Relaxed surfaces of BaTh5N6 (C2/m)

Miller indices refer to the conventional cell with roughly a = 6.4 Å, b = 11.1 Å, c = 6.4 Å, beta = 109.5°. A slab's termination, or an adsorbate's site, needn't be the most stable one. Unless it was free, the lattice is the bulk crystal's, which may come from another functional.

A (10-1) slab (4 Ba, 24 N and 20 Th atoms), relaxed in r2SCAN:
48
Lattice="7.418 0 0 0 11.0851 0 0 0 24.0574" pbc="T T F"
Ba 7.414 5.543 7.843
N 1.62 0 8.074
Th 3.716 5.543 8.143
Th 0.036 1.785 8.192
Th 0.036 9.3 8.192
N 5.818 0 8.297
Th 3.722 1.861 8.251
N 5.298 3.629 8.344
N 5.298 7.456 8.344
Th 3.722 9.224 8.251
N 2.029 3.474 8.358
N 2.029 7.611 8.358
N 3.647 5.543 10.349
N 7.311 1.996 10.52
N 7.311 9.089 10.52
N 3.865 1.987 10.585
N 3.865 9.098 10.585
N 0.045 5.543 10.691
Ba 1.891 0 10.829
Th 5.557 0 10.768
Th 1.816 3.726 10.757
Th 5.597 3.735 10.756
Th 1.816 7.359 10.757
Th 5.597 7.35 10.756
Ba 3.687 5.543 13.228
Th 3.762 1.817 13.3
Th 7.399 1.808 13.301
Th 0.021 5.543 13.29
Th 3.762 9.268 13.3
Th 7.399 9.277 13.301
N 5.533 0 13.366
N 5.685 3.546 13.537
N 1.713 3.556 13.472
N 1.713 7.529 13.472
N 5.685 7.539 13.537
N 1.931 0 13.708
N 0.281 1.914 15.714
N 3.549 2.068 15.7
N 3.549 9.017 15.7
N 0.281 9.172 15.714
Th 1.856 3.682 15.807
N 7.178 5.543 15.76
Th 1.856 7.404 15.807
Th 1.862 0 15.915
Th 5.542 3.757 15.866
Th 5.542 7.328 15.866
N 3.958 5.543 15.984
Ba 5.582 0 16.215

A (10-1) slab with Ba2 beyond the crystal's formula (10 Ba, 48 N and 40 Th atoms), relaxed in r2SCAN:
98
Lattice="11.0851 0 0 0 14.836 0 0 0 28.9056" pbc="T T F"
Ba 5.543 14.745 7.759
Ba 0 5.579 10.224
Ba 0 13.001 10.202
N 5.543 14.738 10.385
N 5.543 3.974 10.531
N 5.543 11.2 10.452
Th 0 1.862 10.566
Th 3.754 5.516 10.596
Th 7.331 5.516 10.596
Th 0 9.272 10.561
Th 3.674 1.808 10.68
Th 7.411 1.808 10.68
N 5.543 7.15 10.724
Th 3.689 9.275 10.668
Th 7.396 9.275 10.668
Th 3.788 12.895 10.688
Th 7.297 12.895 10.688
N 1.818 0.307 10.822
N 9.267 0.307 10.822
N 2.066 3.579 10.814
N 9.019 3.579 10.814
N 1.899 7.658 10.767
N 9.186 7.658 10.767
N 2.012 10.923 10.79
N 9.073 10.923 10.79
N 0 1.96 12.789
N 0 9.313 12.767
N 3.534 5.672 12.917
N 7.551 5.672 12.917
N 3.558 9.105 13.007
N 7.527 9.105 13.007
N 3.499 13.072 13.042
N 7.586 13.072 13.042
N 3.527 1.715 13.055
N 7.558 1.715 13.055
N 0 5.515 13.118
N 0 12.921 13.125
Th 5.543 14.801 13.118
Ba 5.543 3.654 13.233
Th 1.812 3.751 13.198
Th 9.273 3.751 13.198
Th 1.807 7.386 13.188
Th 5.543 7.435 13.172
Th 9.279 7.386 13.188
Ba 5.543 11.113 13.241
Th 1.81 11.156 13.189
Th 9.275 11.156 13.189
Th 1.793 14.803 13.175
Th 9.292 14.803 13.175
Th 3.73 1.788 15.708
Th 7.355 1.788 15.708
Ba 0 1.885 15.673
Th 3.749 5.572 15.731
Th 7.336 5.572 15.731
Th 3.732 9.22 15.717
Th 7.353 9.22 15.717
Ba 0 9.262 15.664
Th 0 12.941 15.734
Th 3.736 12.989 15.718
Th 7.349 12.989 15.718
N 5.543 0.024 15.788
Th 0 5.575 15.788
N 5.543 7.454 15.78
N 2.015 3.824 15.851
N 9.07 3.824 15.851
N 2.043 7.303 15.863
N 9.042 7.303 15.863
N 1.985 11.27 15.899
N 9.1 11.27 15.899
N 2.009 14.704 15.988
N 9.076 14.704 15.988
N 5.543 3.579 16.116
N 5.543 11.062 16.138
N 3.476 1.96 18.091
N 7.609 1.96 18.091
N 3.725 5.232 18.084
N 7.361 5.232 18.084
N 3.53 9.452 18.116
N 7.555 9.452 18.116
N 3.644 12.717 18.139
N 7.441 12.717 18.139
Th 1.869 3.731 18.226
Th 9.216 3.731 18.226
Th 1.755 7.481 18.218
Th 9.33 7.481 18.218
Th 1.853 11.101 18.238
Th 9.232 11.101 18.238
N 0 13.225 18.181
Th 1.788 0.023 18.309
Th 9.297 0.023 18.309
Th 5.543 3.677 18.34
Th 5.543 11.103 18.345
N 0 1.565 18.374
N 0 5.638 18.521
N 0 9.175 18.453
Ba 5.543 7.374 18.704
Ba 5.543 14.796 18.682
Ba 0 5.63 21.146

A (10-1) slab with BaN6Th3 beyond the crystal's formula (8 Ba, 48 N and 38 Th atoms), relaxed in r2SCAN:
94
Lattice="11.0851 0 0 0 14.836 0 0 0 24.0574" pbc="T T F"
Ba 5.543 7.65 7.802
Ba 5.543 14.571 7.797
N 0 13.325 7.981
Th 1.781 0.028 8.117
Th 9.304 0.028 8.117
Th 5.543 3.664 8.09
N 0 5.455 8.072
Th 1.836 3.738 8.213
Th 9.249 3.738 8.213
Th 1.921 11.071 8.152
Th 9.164 11.071 8.152
N 3.701 2.119 8.318
N 7.384 2.119 8.318
N 3.474 5.45 8.346
N 7.611 5.45 8.346
Th 1.774 7.359 8.298
Th 9.312 7.359 8.298
N 0 9.499 8.292
N 0 1.745 8.351
N 3.22 9.157 8.354
N 7.865 9.157 8.354
N 3.171 13.054 8.404
N 7.914 13.054 8.404
N 5.543 3.779 10.311
N 1.964 0.189 10.526
N 9.121 0.189 10.526
N 2.005 10.98 10.508
N 9.08 10.98 10.508
N 1.995 3.561 10.57
N 9.09 3.561 10.57
Th 3.726 1.827 10.726
Th 7.359 1.827 10.726
Th 3.723 5.593 10.732
Th 7.362 5.593 10.732
N 5.543 7.397 10.665
N 2.035 7.546 10.652
N 9.05 7.546 10.652
Th 0 9.254 10.736
Th 3.756 9.289 10.703
Th 7.329 9.289 10.703
N 5.543 11.319 10.685
Ba 0 12.984 10.707
Th 3.739 12.964 10.677
Th 7.347 12.964 10.677
N 5.543 14.694 10.673
Th 0 1.877 10.773
Ba 0 5.568 10.863
Ba 5.543 3.689 13.195
Th 5.543 0.004 13.322
Th 1.82 3.665 13.326
Th 9.265 3.665 13.326
Th 1.816 7.431 13.331
Th 5.543 7.381 13.284
Th 9.269 7.431 13.331
N 3.508 1.712 13.405
N 7.577 1.712 13.405
N 0 1.861 13.392
N 0 9.4 13.384
Th 1.804 11.13 13.38
Ba 5.543 11.11 13.35
Th 9.281 11.13 13.38
N 0 12.775 13.373
Th 1.787 14.805 13.354
Th 9.298 14.805 13.354
N 3.547 5.697 13.488
N 7.538 5.697 13.488
N 3.579 9.069 13.531
N 7.506 9.069 13.531
N 3.537 13.114 13.549
N 7.548 13.114 13.549
N 0 5.479 13.746
N 2.322 0.101 15.704
N 8.763 0.101 15.704
N 2.069 3.808 15.712
N 9.016 3.808 15.712
N 1.841 7.139 15.739
N 9.244 7.139 15.739
N 5.543 7.513 15.707
N 2.372 11.04 15.654
N 8.713 11.04 15.654
Th 3.769 1.899 15.76
Th 7.316 1.899 15.76
Th 3.706 5.52 15.844
Th 7.379 5.52 15.844
N 5.543 14.595 15.765
Th 3.762 9.23 15.94
Th 7.324 9.23 15.94
Th 3.622 13.023 15.905
Th 7.463 13.023 15.905
N 5.543 3.803 15.985
Th 0 5.594 15.967
N 5.543 10.769 16.077
Ba 0 1.608 16.256
Ba 0 9.523 16.261

A (10-1) slab with BaN2Th beyond the crystal's formula (10 Ba, 56 N and 46 Th atoms), relaxed in r2SCAN:
112
Lattice="11.0851 0 0 0 14.836 0 0 0 26.6785" pbc="T T F"
Ba 5.543 14.833 7.787
Ba 5.543 7.415 7.926
Th 5.543 3.826 8.146
N 0 5.751 8.138
Th 1.953 3.71 8.194
Th 9.132 3.71 8.194
Th 1.787 7.379 8.229
Th 9.298 7.379 8.229
Th 1.99 11.033 8.174
Th 5.543 11.015 8.161
Th 9.095 11.033 8.174
N 3.815 2.356 8.341
N 7.27 2.356 8.341
N 3.377 5.483 8.419
N 7.708 5.483 8.419
N 0 9.047 8.403
N 3.477 9.345 8.366
N 7.608 9.345 8.366
N 3.771 12.476 8.367
N 7.314 12.476 8.367
N 5.543 3.855 10.427
N 5.543 11.135 10.439
N 1.94 3.481 10.546
N 9.145 3.481 10.546
N 1.973 11.023 10.517
N 9.112 11.023 10.517
Ba 0 13.081 10.528
N 1.98 7.542 10.568
N 9.105 7.542 10.568
Th 0 1.754 10.713
Th 3.704 1.814 10.712
Th 7.381 1.814 10.712
Th 3.684 12.982 10.699
Th 7.401 12.982 10.699
N 5.543 14.733 10.672
Ba 0 5.485 10.849
Th 3.718 5.57 10.838
Th 7.367 5.57 10.838
N 5.543 7.352 10.832
Th 3.722 9.244 10.834
Th 7.363 9.244 10.834
Th 0 9.362 10.772
N 2.002 0.164 10.966
N 9.083 0.164 10.966
N 0 1.949 12.991
N 3.565 13.152 13.228
N 7.52 13.152 13.228
N 3.562 1.674 13.263
N 7.523 1.674 13.263
Th 1.89 3.699 13.339
Ba 5.543 3.699 13.339
Th 9.195 3.699 13.339
N 0 9.288 13.289
Th 1.824 11.117 13.339
Ba 5.543 11.117 13.339
Th 9.261 11.117 13.339
Th 1.821 14.806 13.324
Th 5.543 14.829 13.302
Th 9.264 14.806 13.324
N 3.562 5.724 13.416
N 7.523 5.724 13.416
Th 1.821 7.428 13.354
Th 5.543 7.406 13.376
Th 9.264 7.428 13.354
N 0 12.946 13.39
N 3.565 9.083 13.451
N 7.52 9.083 13.451
N 0 5.449 13.687
N 2.002 7.234 15.713
N 9.083 7.234 15.713
N 5.543 0.047 15.847
Th 3.718 1.828 15.841
Th 7.367 1.828 15.841
Ba 0 1.913 15.829
Th 3.722 12.99 15.844
Th 7.363 12.99 15.844
Th 0 12.872 15.906
Th 0 5.645 15.966
Th 3.704 5.584 15.966
Th 7.381 5.584 15.966
N 5.543 7.502 16.007
Th 3.684 9.253 15.979
Th 7.401 9.253 15.979
N 1.94 3.918 16.133
N 9.145 3.918 16.133
N 1.98 14.693 16.111
N 9.105 14.693 16.111
Ba 0 9.153 16.15
N 5.543 11.099 16.239
N 1.973 11.212 16.161
N 9.112 11.212 16.161
N 5.543 3.544 16.251
N 3.377 1.915 18.26
N 7.708 1.915 18.26
N 3.815 5.042 18.337
N 7.27 5.042 18.337
N 3.771 9.759 18.312
N 7.314 9.759 18.312
N 3.477 12.889 18.313
N 7.608 12.889 18.313
N 0 13.188 18.275
Th 1.787 0.019 18.449
Th 9.298 0.019 18.449
N 0 1.648 18.54
Th 5.543 3.573 18.533
Th 1.953 3.688 18.484
Th 9.132 3.688 18.484
Th 1.99 11.202 18.505
Th 5.543 11.219 18.518
Th 9.095 11.202 18.505
Ba 5.543 14.82 18.752
Ba 5.543 7.402 18.891

A (10-1) slab with Ba2N4Th4 beyond the crystal's formula (10 Ba, 52 N and 44 Th atoms), relaxed in r2SCAN:
106
Lattice="7.418 0 0 0 22.1701 0 0 0 28.9478" pbc="T T F"
Ba 0.029 18.486 6.971
Th 3.694 16.686 7.967
Th 3.805 20.144 8.036
N 2.311 18.449 8.19
N 5.161 18.378 8.193
Ba 1.866 11.089 10.244
N 3.572 16.472 10.171
Ba 1.825 0.091 10.287
N 3.938 20.277 10.29
N 3.479 5.556 10.511
Th 5.642 0.065 10.56
Th 1.895 3.756 10.649
Th 1.889 7.33 10.642
Th 5.565 11.079 10.589
Th 1.761 14.762 10.649
Th 1.804 18.422 10.618
Th 5.591 3.721 10.718
N 0.257 5.55 10.719
Th 5.588 7.393 10.711
Th 5.582 14.706 10.67
Th 5.628 18.439 10.652
N 7.2 2.008 10.81
N 3.913 2.098 10.85
N 3.91 9.043 10.794
N 7.191 9.12 10.783
N 3.948 12.958 10.834
N 7.23 12.996 10.813
N 0.089 16.56 10.755
N 7.26 20.165 10.789
N 5.504 11.065 12.802
N 5.481 22.161 12.818
N 1.769 3.536 12.972
N 1.762 7.543 12.967
N 1.727 14.61 12.966
N 5.699 14.607 13.045
N 5.721 3.54 13.061
N 5.722 7.537 13.051
N 1.912 11.069 13.126
Ba 3.706 16.638 13.144
N 1.688 18.646 13.121
Th 0.049 1.82 13.223
Th 3.711 1.799 13.203
Th 0 5.549 13.216
Th 0.047 9.276 13.201
Th 3.68 9.262 13.206
Th 0.031 12.872 13.223
Th 3.671 12.895 13.189
Th 7.402 16.636 13.223
Th 3.698 20.288 13.157
Th 0.026 20.378 13.211
N 1.967 22.146 13.158
Ba 3.754 5.546 13.268
N 5.728 18.636 13.261
Th 1.848 3.755 15.725
Th 1.832 7.352 15.746
Th 5.617 7.366 15.742
Th 1.879 11.078 15.732
Ba 5.542 11.082 15.68
Th 1.83 14.808 15.725
Th 5.586 14.829 15.745
Th 1.853 18.42 15.737
N 3.569 20.162 15.687
Th 1.894 22.162 15.725
Th 5.626 3.733 15.759
N 7.385 5.559 15.822
N 7.329 16.652 15.79
Th 5.598 18.51 15.79
N 0.191 20.152 15.826
Ba 5.59 22.159 15.804
N 3.597 2.021 15.903
N 3.575 9.091 15.897
N 3.576 13.088 15.887
N 0.152 2.017 15.982
N 0.117 9.085 15.981
N 0.11 13.091 15.976
N 3.793 5.563 16.146
N 3.816 16.637 16.13
N 2.067 3.632 18.135
N 5.348 3.67 18.113
N 5.384 14.53 18.098
N 2.097 14.619 18.138
N 1.79 0.067 18.193
N 2.106 7.508 18.165
N 5.387 7.585 18.154
Th 3.709 9.234 18.237
N 1.622 11.078 18.229
Th 3.706 12.906 18.229
N 2.037 18.633 18.159
Th 0.118 1.865 18.299
Th 3.715 1.922 18.278
Th 7.408 9.298 18.306
Th 7.402 12.872 18.299
Th 0.075 20.376 18.329
Th 3.669 20.359 18.296
Th 3.732 5.548 18.359
N 5.818 11.072 18.437
Th 3.655 16.563 18.388
Ba 0.013 5.538 18.704
Ba 0.054 16.537 18.661
N 5.359 18.52 18.658
N 5.725 0.156 18.777
N 6.985 20.348 20.758
N 4.135 20.42 20.755
Th 5.492 18.653 20.912
Th 5.602 22.112 20.981
Ba 1.849 20.312 21.976

A (10-1) slab with Ba2N6Th4 beyond the crystal's formula (10 Ba, 54 N and 44 Th atoms), relaxed in r2SCAN:
108
Lattice="7.418 0 0 0 22.1701 0 0 0 28.9478" pbc="T T F"
Ba 0.162 16.547 7.582
Th 3.862 13.352 7.985
Th 7.356 12.944 8.062
N 5.426 11.74 8.238
N 5.814 14.593 8.173
N 1.733 14.433 8.285
Ba 1.833 0.007 10.217
Ba 1.892 10.921 10.324
Th 5.512 10.944 10.383
N 7.296 13.007 10.442
N 3.818 13.199 10.379
N 0.106 16.836 10.389
N 3.686 16.908 10.467
Th 5.558 0.025 10.621
N 3.479 5.468 10.593
Th 1.904 14.953 10.551
Th 5.618 14.984 10.57
Th 1.949 18.505 10.625
Th 5.597 18.58 10.64
Th 1.868 3.708 10.715
Th 1.87 7.29 10.671
Th 5.575 7.291 10.73
Th 5.557 3.691 10.795
N 0.213 5.473 10.834
N 3.856 8.87 10.807
N 7.219 8.96 10.782
N 7.193 1.983 10.859
N 3.829 2.1 10.905
N 3.891 20.295 10.865
N 7.154 20.465 10.88
N 5.504 11.111 12.74
N 5.485 0.051 12.849
N 1.741 7.504 12.991
Th 0.037 12.899 12.976
Th 3.707 12.942 13.014
N 1.763 18.708 12.98
N 5.726 18.663 13.032
N 1.727 3.528 13.065
N 5.715 7.493 13.065
N 1.917 11.114 13.091
N 1.765 14.572 13.089
N 5.704 14.564 13.107
Th 0.035 16.656 13.094
N 1.912 0.032 13.236
N 5.716 3.55 13.161
Th 0.023 9.264 13.168
Th 3.7 9.262 13.179
Ba 3.739 16.626 13.188
Th 0.031 20.402 13.227
Th 3.684 20.392 13.239
Th 0.021 1.803 13.304
Th 3.669 1.816 13.314
Th 7.414 5.533 13.298
Ba 3.729 5.529 13.357
Ba 5.568 11.098 15.591
Th 1.858 14.824 15.644
Th 5.628 14.811 15.634
Th 1.883 11.094 15.65
N 7.385 16.596 15.712
Th 1.848 18.396 15.721
Th 5.613 18.405 15.709
Ba 5.558 0.001 15.76
N 3.592 2.064 15.841
Th 1.856 7.363 15.78
Th 5.596 7.366 15.769
N 3.581 13.078 15.787
N 0.114 2.056 15.859
Th 5.59 3.686 15.934
N 7.38 5.513 15.857
N 3.582 9.134 15.883
N 0.151 13.1 15.883
N 3.571 20.135 15.916
Th 1.844 22.142 15.854
Th 1.842 3.729 15.972
N 0.138 9.124 15.957
N 0.116 20.09 15.968
N 3.812 16.577 16.099
N 3.793 5.517 16.208
N 5.468 14.527 18.042
N 5.441 7.758 18.141
N 1.666 11.154 18.114
N 2.104 14.644 18.089
N 2.143 18.332 18.068
N 5.406 18.503 18.083
N 2.078 7.667 18.166
Th 3.722 9.337 18.218
Th 0.01 12.919 18.233
Th 3.739 12.936 18.153
Th 0.008 9.338 18.277
Th 3.739 16.603 18.327
Th 3.7 20.217 18.308
Th 7.347 20.293 18.323
Th 3.679 1.644 18.378
Th 7.393 1.675 18.397
N 5.817 11.159 18.355
N 2 3.621 18.506
N 5.611 21.89 18.481
N 5.479 3.428 18.569
Th 3.785 5.684 18.565
Ba 7.405 5.707 18.624
N 1.773 21.961 18.559
Ba 0.046 16.621 18.731
N 0.146 2.194 20.663
N 3.871 4.888 20.71
N 3.483 2.034 20.775
Th 1.941 3.684 20.885
Th 5.435 3.275 20.963
Ba 1.717 0.081 21.366

A (10-1) slab with Ba3N4Th3 beyond the crystal's formula (10 Ba, 46 N and 38 Th atoms), relaxed in r2SCAN:
94
Lattice="11.0851 0 0 0 14.836 0 0 0 28.9056" pbc="T T F"
Ba 5.48 14.79 7.79
Ba 10.602 5.555 10.176
Ba 0.073 13.01 10.157
N 5.635 14.743 10.424
Th 3.439 5.769 10.496
Th 0.01 9.347 10.549
N 5.669 11.092 10.484
Th 0.072 1.84 10.602
Th 7.549 1.754 10.639
Th 7.43 9.232 10.587
Th 3.702 9.379 10.62
Th 3.642 1.703 10.702
N 5.008 7.448 10.716
N 1.898 7.546 10.699
Th 7.347 12.878 10.667
N 9.154 0.155 10.758
N 1.919 3.485 10.811
N 9.347 7.878 10.764
N 9.043 10.932 10.791
N 1.927 10.992 10.831
Th 3.802 12.956 10.768
N 1.898 0.161 10.904
N 9.342 3.25 10.859
N 3.469 5.695 12.773
N 0.041 9.362 12.785
N 0.061 1.899 12.901
N 7.415 9.009 12.9
N 7.564 1.7 13.029
Ba 5.588 3.731 12.96
Th 5.508 7.357 13.048
N 3.573 9.117 12.966
N 3.55 1.747 13.053
N 11 5.501 13.125
N 3.536 13.07 13.127
N 7.614 13.08 13.051
Th 5.566 14.815 13.111
Th 1.798 3.721 13.187
Th 9.254 3.738 13.189
Th 1.754 7.41 13.182
Th 9.233 7.384 13.155
Th 1.836 11.145 13.226
Ba 5.559 11.128 13.243
Th 9.266 11.136 13.203
Th 9.346 14.787 13.188
N 7.632 5.669 13.347
N 11.079 12.887 13.31
Th 1.83 14.812 13.262
Th 3.713 5.563 15.644
N 5.548 7.488 15.596
N 8.996 14.706 15.558
Th 3.745 1.818 15.718
Th 7.374 1.801 15.717
Th 7.281 5.588 15.718
Th 3.707 9.23 15.68
Th 7.361 9.24 15.703
Ba 11.069 9.247 15.662
Th 3.789 12.965 15.723
N 5.627 0.038 15.781
Th 11.062 5.56 15.795
N 2.007 7.306 15.778
Th 7.395 12.991 15.751
Ba 11.04 1.808 15.945
N 1.992 3.792 15.853
N 9.064 3.839 15.876
N 9.014 7.296 15.854
N 1.969 11.259 15.939
Th 0.034 13.018 15.858
N 5.482 3.64 16.005
N 9.212 11.366 16.006
N 5.502 11.013 16.121
N 2.074 14.681 16.133
N 7.286 2.289 18.047
N 3.645 5.378 18.002
N 3.624 2.055 18.095
N 7.474 5.384 18.148
Th 1.74 7.42 18.138
N 3.615 9.383 18.075
N 7.584 9.443 18.115
N 7.28 12.497 18.142
Th 1.901 3.836 18.204
Th 9.28 7.497 18.239
N 3.644 12.829 18.207
N 0.534 12.927 18.19
Th 5.47 3.699 18.304
Th 9.079 3.785 18.267
Th 1.84 10.997 18.286
Th 9.197 11.144 18.319
N 10.958 9.283 18.422
Th 5.532 11.028 18.356
Th 2.103 14.606 18.41
N 10.993 5.632 18.481
Ba 5.469 7.365 18.748
Ba 6.025 14.82 18.73
Ba 0.063 5.586 21.116

A (10-1) slab with Ba2 beyond the crystal's formula (6 Ba, 24 N and 20 Th atoms), relaxed in r2SCAN:
50
Lattice="7.418 0 0 0 11.0851 0 0 0 28.9056" pbc="T T F"
Ba 0.063 5.543 7.75
Ba 1.821 0 10.152
N 0.099 5.543 10.359
N 3.622 5.543 10.458
Th 5.557 0 10.564
Th 5.593 3.686 10.674
Th 1.948 3.777 10.659
Th 1.948 7.308 10.659
Th 5.593 7.399 10.674
N 7.144 1.802 10.826
N 3.85 2.022 10.818
N 3.85 9.063 10.818
N 7.144 9.283 10.826
N 5.481 0 12.796
N 1.768 3.493 13.004
N 1.768 7.592 13.004
N 5.709 3.527 13.062
Th 0.031 5.543 13.084
N 5.709 7.558 13.062
N 1.912 0 13.165
Th 0.031 1.794 13.178
Th 3.672 1.802 13.2
Ba 3.735 5.543 13.212
Th 0.031 9.292 13.178
Th 3.672 9.283 13.2
Ba 5.561 0 15.693
Th 1.847 3.749 15.727
Th 5.625 3.74 15.706
N 7.384 5.543 15.741
Th 1.847 7.336 15.727
Th 5.625 7.345 15.706
Th 1.848 0 15.822
N 3.588 2.015 15.843
N 3.588 9.07 15.843
N 0.111 2.05 15.901
N 0.111 9.035 15.901
N 3.816 5.543 16.11
N 5.447 3.52 18.087
N 2.153 3.741 18.08
N 2.153 7.344 18.08
N 5.447 7.565 18.087
Th 7.349 1.766 18.246
Th 3.704 1.857 18.231
Th 3.704 9.228 18.231
Th 7.349 9.319 18.246
Th 3.74 5.543 18.341
N 5.675 0 18.448
N 1.78 0 18.547
Ba 0.058 5.543 18.753
Ba 1.816 0 21.156

A (10-1) slab with BaN4Th5 beyond the crystal's formula (8 Ba, 46 N and 40 Th atoms), relaxed in r2SCAN:
94
Lattice="11.0851 0 0 0 14.836 0 0 0 24.0574" pbc="T T F"
Ba 5.543 7.423 7.817
Ba 5.543 14.82 7.871
N 0 5.785 8.047
Th 5.543 3.745 8.149
N 0 1.856 8.214
Th 1.774 7.368 8.216
Th 9.311 7.368 8.216
Th 5.543 11.14 8.176
Th 1.864 0.132 8.267
Th 9.221 0.132 8.267
N 3.473 1.967 8.326
N 7.612 1.967 8.326
Th 1.822 3.705 8.275
Th 9.264 3.705 8.275
N 0 9.004 8.273
Th 1.93 11.041 8.254
Th 9.155 11.041 8.254
N 3.611 5.337 8.355
N 7.474 5.337 8.355
N 3.634 9.51 8.354
N 7.451 9.51 8.354
N 3.581 12.741 8.385
N 7.504 12.741 8.385
N 5.543 3.773 10.345
N 5.543 11.176 10.417
N 2.025 0.129 10.54
N 9.06 0.129 10.54
N 2.004 7.516 10.546
N 9.081 7.516 10.546
N 2.016 3.575 10.626
N 9.069 3.575 10.626
N 2 10.968 10.571
N 9.085 10.968 10.571
N 5.543 7.376 10.687
Ba 0 12.976 10.652
N 5.543 14.759 10.713
Th 3.755 1.827 10.789
Th 7.33 1.827 10.789
Th 0 1.868 10.765
Ba 0 5.532 10.823
Th 3.725 5.595 10.766
Th 7.36 5.595 10.766
Th 3.751 9.234 10.795
Th 7.334 9.234 10.795
Th 0 9.271 10.753
Th 3.729 12.994 10.781
Th 7.356 12.994 10.781
Ba 5.543 3.726 13.235
Th 1.791 0.024 13.262
Th 9.294 0.024 13.262
Th 1.818 3.663 13.292
Th 9.268 3.663 13.292
Th 1.787 7.431 13.268
Th 5.543 7.39 13.292
Th 9.298 7.431 13.268
N 0 9.335 13.344
Th 1.813 11.1 13.276
Th 9.272 11.1 13.276
Th 5.543 14.823 13.304
N 0 1.882 13.37
N 3.526 5.683 13.432
N 7.559 5.683 13.432
Ba 5.543 11.118 13.405
N 3.538 1.742 13.511
N 7.547 1.742 13.511
N 3.517 9.129 13.518
N 7.568 9.129 13.518
N 3.543 13.126 13.487
N 7.542 13.126 13.487
N 0 12.917 13.64
N 0 5.485 13.712
N 1.931 3.921 15.702
N 9.154 3.921 15.702
N 2.07 7.291 15.731
N 9.015 7.291 15.731
N 1.961 11.353 15.672
N 9.124 11.353 15.672
N 1.909 14.584 15.703
N 9.177 14.584 15.703
N 5.543 0.254 15.784
Th 3.769 1.89 15.841
Th 7.316 1.89 15.841
Th 3.721 5.553 15.782
Th 7.364 5.553 15.782
N 5.543 7.402 15.843
Th 3.679 9.126 15.79
Th 7.406 9.126 15.79
Th 3.612 13.053 15.803
Th 7.473 13.053 15.803
Th 0 5.513 15.908
Th 0 12.954 15.881
N 5.543 3.473 16.011
Ba 0 1.835 16.24
Ba 0 9.274 16.186

A (10-1) slab with Ba3N6Th3 beyond the crystal's formula (10 Ba, 48 N and 38 Th atoms), relaxed in r2SCAN:
96
Lattice="7.418 0 0 0 22.1701 0 0 0 28.9056" pbc="T T F"
Ba 0.078 16.456 7.778
Ba 1.784 11.152 10.225
Ba 1.837 22.083 10.18
N 3.532 16.291 10.408
N 7.363 16.581 10.41
N 3.519 5.858 10.474
Th 5.668 3.633 10.568
Th 1.909 3.864 10.576
Th 5.524 7.424 10.617
Th 1.865 7.472 10.582
Th 5.509 11.115 10.58
Th 5.669 18.59 10.594
N 0.117 2.346 10.7
N 0.168 5.676 10.722
Th 1.866 14.746 10.72
Th 5.499 14.76 10.691
Th 1.894 18.297 10.702
N 3.732 2.448 10.785
N 3.828 9.071 10.785
N 7.121 9.21 10.767
N 3.828 13.026 10.842
N 0.139 19.863 10.822
N 7.077 12.888 10.857
N 3.677 19.767 10.885
N 5.45 11.064 12.822
N 5.761 3.523 12.909
N 1.722 7.559 12.939
N 1.973 0.001 13.034
N 1.727 3.597 12.951
N 5.71 7.531 12.967
N 5.731 18.671 13.013
N 5.415 0.019 13.078
Th 0.067 1.814 13.053
Th 3.779 1.794 13.055
N 5.652 14.606 13.137
N 1.698 18.63 13.137
Th 0.032 20.373 13.136
Th 3.759 20.391 13.114
Ba 3.758 5.555 13.211
Th 7.414 5.603 13.153
Th 3.665 9.266 13.192
Th 7.413 9.289 13.177
N 1.873 11.099 13.183
Th 3.635 12.899 13.22
Th 7.392 12.885 13.229
N 1.71 14.583 13.186
Ba 3.69 16.627 13.168
Th 7.404 16.558 13.155
Ba 5.607 0.001 15.737
N 0.169 2.044 15.72
Th 1.905 3.743 15.677
Th 5.662 3.729 15.686
N 0.006 5.528 15.723
Th 1.884 7.339 15.728
Th 5.632 7.362 15.714
Ba 5.539 11.073 15.695
Th 1.893 0.07 15.751
N 3.645 2.022 15.768
Th 1.883 11.024 15.752
N 3.881 16.609 15.828
Th 1.847 18.425 15.77
Th 5.538 18.407 15.791
N 0.181 20.168 15.768
N 3.586 9.096 15.938
Th 1.812 14.814 15.852
Th 5.518 14.833 15.85
N 7.324 16.627 15.872
N 3.566 20.127 15.893
N 0.156 9.069 15.966
N 0.152 13.031 15.954
N 3.536 13.105 15.997
N 3.846 5.564 16.083
N 2.22 3.74 18.048
N 5.62 19.031 18.021
N 5.469 3.602 18.064
N 2.176 7.418 18.138
N 5.469 7.557 18.121
N 5.565 14.179 18.12
N 1.74 18.935 18.084
Th 0.013 1.882 18.185
Th 3.798 1.868 18.214
N 1.711 10.952 18.183
N 1.762 14.282 18.206
Th 7.403 20.501 18.204
Th 3.788 5.513 18.325
Th 0.013 9.156 18.324
Th 3.773 9.204 18.289
Th 7.388 12.764 18.329
Th 3.629 12.995 18.338
Th 3.628 20.208 18.312
N 5.778 10.769 18.431
N 1.934 0.046 18.495
N 5.764 0.336 18.497
Ba 0.095 5.476 18.68
Ba 0.042 16.714 18.725
Ba 1.801 0.172 21.128
